Relaxed surfaces of Fr2SrCdAt6 (P-3m1)

Miller indices refer to the conventional cell with roughly a = 8.4 Å, c = 7.8 Å. A slab's termination, or an adsorbate's site, needn't be the most stable one. Unless it was free, the lattice is the bulk crystal's, which may come from another functional.

A (10-11) slab (18 At, 3 Cd, 6 Fr and 3 Sr atoms), relaxed in r2SCAN+rVV10 with the first 15 atoms held:
30
Lattice="8.6186 0 0 4.3093 10.5939 0 0 0 32.5904" pbc="T T F"
At 6.375 5.869 13.647
At 10.862 5.869 13.647
Cd 8.619 8.003 13.94
At 6.375 10.137 14.233
At 10.862 10.137 14.233
Fr 8.619 3.176 16.159
At 4.309 3.348 16.186
Sr 4.309 0.077 16.588
At 8.619 7.399 16.991
Fr 4.309 7.571 17.017
At 2.066 0.61 18.944
At 6.553 0.61 18.944
Cd 4.309 2.744 19.237
At 2.066 4.878 19.53
At 6.553 4.878 19.53
At 1.408 0.165 8.015
At 6.71 4.105 8.691
Cd 9.157 2.59 9.026
At 2.57 4.758 9.149
At 8.591 8.697 10.894
Fr 4.273 8.496 11.066
Sr 8.606 5.411 11.175
Fr 4.353 2.306 11.927
At 8.711 2.162 11.999
Fr 8.712 8.394 21.105
At 4.555 8.638 21.664
Fr 8.691 2.257 22.016
Sr 4.077 5.458 22.044
At 4.396 2.137 22.314
At 9.933 5.64 23.787
